Relaxed structures: Fd-3m La2Hf2O7(110) on Fm-3m GeTe(110)

1 cell of La2Hf2O7(110) on 3 of GeTe(110), with [1-10] along [1-1-2]; the film is strained by −4.1% and −4.1% in the plane and +3.4% along its normal. The learned potential PET-MAD placed the film on the substrate, for up to three pairs of terminations. DFT then relaxed up to 6 Å on each side of the interface, with the rest of the substrate held and the rest of the film rigid, and the same atoms of each slab alone.

The interface (33 Ge, 20 Hf, 20 La, 70 O and 33 Te atoms), relaxed in r2SCAN+rVV10:
176
Lattice="4.2036 5.9447 0 -8.4071 5.9447 0 0 0 57.6" pbc="T T F"
Te 0.003 2.885 7.09
Te -4.201 8.83 7.09
Te 0.002 8.83 7.09
Ge 0.003 0.172 7.383
Ge -4.2 6.117 7.383
Ge 0.003 6.117 7.383
Ge -2.098 3.04 8.977
Ge 2.106 3.04 8.977
Ge -2.098 8.985 8.977
Te -6.303 5.878 9.22
Te -2.099 5.878 9.22
Te 2.104 5.878 9.22
Te 0 2.919 11.42
Te -4.204 8.864 11.42
Te 0 8.864 11.42
Ge 0.002 0.193 11.503
Ge -4.202 6.138 11.503
Ge 0.002 6.138 11.503
Ge -2.102 2.972 13.456
Ge 2.102 2.972 13.456
Te -6.305 5.945 13.456
Te -2.102 5.945 13.456
Te 2.102 5.945 13.456
Ge -2.102 8.917 13.456
Ge 0 0 15.558
Te -4.204 2.972 15.558
Te 0 2.972 15.558
Ge -4.204 5.945 15.558
Ge 0 5.945 15.558
Te -4.204 8.917 15.558
Ge -2.102 2.972 17.66
Ge 2.102 2.972 17.66
Te -6.305 5.945 17.66
Te -2.102 5.945 17.66
Te 2.102 5.945 17.66
Ge -2.102 8.917 17.66
Ge 0 0 19.762
Te -4.204 2.972 19.762
Te 0 2.972 19.762
Ge -4.204 5.945 19.762
Ge 0 5.945 19.762
Te -4.204 8.917 19.762
Ge -2.102 2.972 21.863
Ge 2.102 2.972 21.863
Te -6.305 5.945 21.863
Te -2.102 5.945 21.863
Te 2.102 5.945 21.863
Ge -2.102 8.917 21.863
Ge -4.187 5.719 23.816
Ge 0.051 5.728 23.82
Te -4.218 2.985 23.892
Te 0.011 2.984 23.871
Te -4.194 8.913 23.924
Ge -4.031 11.681 23.943
Te 2.127 5.952 25.997
Ge -2.083 2.901 26.137
Te -6.364 5.926 26.15
Ge -6.217 8.731 26.21
Te -2.063 5.963 26.306
Ge -2.182 8.82 26.263
Ge 0.15 5.734 27.827
Ge -4.244 11.611 27.923
Te -4.152 2.974 28.005
Te 0.016 2.996 28.032
Te -4.228 8.926 28.193
Ge -3.5 5.477 28.876
O -2.369 4.827 30.2
La -2.202 1.885 30.573
O -0.395 7.225 30.645
Hf -0.379 5.225 30.818
O 1.621 5.475 31.068
O -0.299 3.224 31.356
O -0.284 0.604 32.053
O -3.128 2.738 32.522
La -1.339 8.111 32.538
O -5.883 8.989 32.503
La -3.503 5.102 32.645
O -3.422 7.306 32.644
Hf 0.743 2.18 32.714
O -5.818 4.554 32.684
Hf 2.811 5.008 32.667
O -1.004 5.548 32.685
O 1.626 5.673 34.103
O -0.199 3.041 34.244
O -6.794 7.124 34.32
O -4.388 10.522 34.282
Hf -6.592 5.079 34.489
La -4.467 8.042 34.524
Hf -0.322 5.098 34.624
La -2.545 2.21 34.696
O -2.247 4.641 34.979
O -4.679 5.566 34.977
O -0.52 7.067 34.982
O -2.22 9.079 35.013
O 0.371 4.637 36.537
O -1.418 1.408 36.554
La 0.774 2.074 36.564
O -3.794 3.101 36.58
Hf -3.487 5.117 36.589
La 2.91 5.076 36.589
O -7.257 5.545 36.577
O -3.143 7.094 36.588
Hf -1.391 8.08 36.583
O -5.495 8.764 36.556
O -2.253 4.614 38.195
O -4.668 5.572 38.197
O -0.508 7.087 38.194
O -2.211 9.046 38.194
La -2.411 2.121 38.538
Hf -6.612 5.093 38.539
Hf -0.309 5.094 38.536
La -4.512 8.065 38.539
O -0.109 3.101 38.88
O 1.636 5.572 38.882
O -6.812 7.087 38.883
O -4.354 10.562 38.884
O -1.034 1.149 40.504
Hf 0.742 2.123 40.5
O -3.414 2.831 40.502
O -5.962 4.629 40.501
La -3.461 5.093 40.501
Hf 2.844 5.093 40.501
O -0.957 5.553 40.502
O -3.508 7.356 40.502
La -1.359 8.063 40.502
O -5.888 9.039 40.5
O -0.109 3.101 42.121
O 1.637 5.572 42.123
O -6.813 7.087 42.121
O -4.355 10.559 42.121
La -2.41 2.121 42.465
Hf -6.614 5.094 42.463
Hf -0.306 5.093 42.465
La -4.513 8.066 42.464
O -2.252 4.618 42.81
O -4.669 5.572 42.808
O -0.507 7.087 42.81
O -2.211 9.046 42.807
O -1.406 1.412 44.429
La 0.743 2.119 44.428
O -3.786 3.094 44.427
O 0.344 4.629 44.428
Hf -3.461 5.093 44.428
La 2.844 5.093 44.428
O -7.262 5.553 44.429
O -3.135 7.093 44.431
Hf -1.36 8.067 44.427
O -5.516 8.776 44.428
O -2.233 4.606 46.009
O -4.676 5.552 46.011
O -0.488 7.067 46
O -2.194 9.061 46.011
La -2.543 2.21 46.297
Hf -0.328 5.107 46.356
Hf -6.596 5.081 46.478
La -4.452 8.026 46.452
O -6.783 7.126 46.705
O -4.381 10.526 46.705
O -0.183 3.078 46.818
O 1.634 5.645 46.818
Hf 0.785 2.201 48.311
O -5.84 4.551 48.331
Hf 2.785 5.032 48.313
O -0.999 5.59 48.279
O -3.416 7.291 48.347
O -3.183 2.661 48.434
La -3.539 5.09 48.495
La -1.388 8.15 48.519
O -5.822 8.996 48.492
O -0.338 0.66 48.91
O -0.065 3.173 49.877
O 1.585 5.51 49.877
Hf -0.465 5.208 50.108
La -2.235 2.006 50.338
O -2.334 4.488 50.51
O -0.415 7.206 50.523

The strained slab of Fd-3m La2Hf2O7(110) alone (20 Hf, 20 La and 70 O atoms), relaxed in r2SCAN+rVV10:
110
Lattice="4.2036 5.9447 0 -8.4071 5.9447 0 0 0 33.6" pbc="T T F"
O -2.304 4.473 6.775
O -0.385 7.189 6.768
La -2.205 1.983 6.952
Hf -0.436 5.19 7.172
O -0.044 3.154 7.399
O 1.614 5.5 7.4
O -0.32 0.649 8.373
La -3.482 5.069 8.799
La -1.342 8.105 8.783
O -5.826 9.002 8.816
O -3.162 2.655 8.862
O -5.81 4.533 8.948
O -3.398 7.283 8.907
Hf 0.788 2.194 8.982
Hf 2.796 5.034 8.982
O -0.966 5.567 9.001
O -0.195 3.069 10.455
O 1.643 5.667 10.456
O -6.776 7.115 10.582
O -4.365 10.526 10.582
Hf -6.568 5.067 10.769
La -4.441 8.023 10.805
La -2.538 2.214 11.03
Hf -0.309 5.1 10.963
O -2.228 4.629 11.294
O -4.673 5.56 11.281
O -0.504 7.063 11.298
O -2.198 9.06 11.28
O 0.387 4.606 12.841
O -5.473 8.751 12.838
O -1.388 1.403 12.859
La 0.803 2.055 12.867
O -3.788 3.1 12.892
Hf -3.48 5.12 12.884
La 2.932 5.065 12.867
O -7.235 5.538 12.868
O -3.132 7.095 12.887
Hf -1.386 8.083 12.883
O -2.243 4.611 14.493
O -4.657 5.569 14.495
O -0.497 7.084 14.493
O -2.2 9.043 14.493
La -2.4 2.118 14.836
Hf -6.601 5.09 14.837
Hf -0.298 5.091 14.835
La -4.501 8.062 14.837
O -0.098 3.098 15.179
O 1.647 5.569 15.18
O -6.801 7.083 15.182
O -4.343 10.559 15.182
O -1.023 1.145 16.803
Hf 0.753 2.119 16.799
O -3.403 2.828 16.8
O -5.951 4.626 16.8
La -3.45 5.09 16.8
Hf 2.855 5.09 16.799
O -0.946 5.55 16.801
O -3.497 7.353 16.801
La -1.348 8.06 16.8
O -5.877 9.035 16.799
O -0.098 3.098 18.419
O 1.648 5.569 18.422
O -6.802 7.084 18.419
O -4.344 10.556 18.42
La -2.399 2.117 18.764
Hf -6.603 5.091 18.762
Hf -0.295 5.09 18.764
La -4.502 8.062 18.763
O -2.241 4.614 19.109
O -4.658 5.569 19.107
O -0.496 7.083 19.108
O -2.2 9.042 19.105
O -1.395 1.409 20.727
La 0.754 2.115 20.727
O -3.775 3.091 20.725
O 0.355 4.626 20.726
Hf -3.451 5.09 20.726
La 2.855 5.09 20.727
O -7.251 5.55 20.727
O -3.124 7.09 20.73
Hf -1.349 8.064 20.725
O -5.505 8.773 20.727
O -2.222 4.603 22.308
O -4.665 5.548 22.31
O -0.477 7.064 22.299
O -2.183 9.058 22.31
La -2.533 2.207 22.595
Hf -0.317 5.104 22.654
Hf -6.585 5.078 22.776
La -4.441 8.023 22.751
O -6.772 7.122 23.004
O -4.37 10.523 23.003
O -0.173 3.075 23.117
O 1.645 5.642 23.116
Hf 0.796 2.198 24.61
O -5.829 4.548 24.63
Hf 2.796 5.029 24.612
O -0.988 5.586 24.578
O -3.405 7.288 24.646
O -3.172 2.658 24.732
La -3.528 5.087 24.794
La -1.377 8.147 24.817
O -5.811 8.993 24.791
O -0.327 0.657 25.209
O -0.055 3.17 26.175
O 1.596 5.506 26.175
Hf -0.454 5.205 26.407
La -2.224 2.003 26.637
O -2.323 4.485 26.808
O -0.404 7.203 26.822
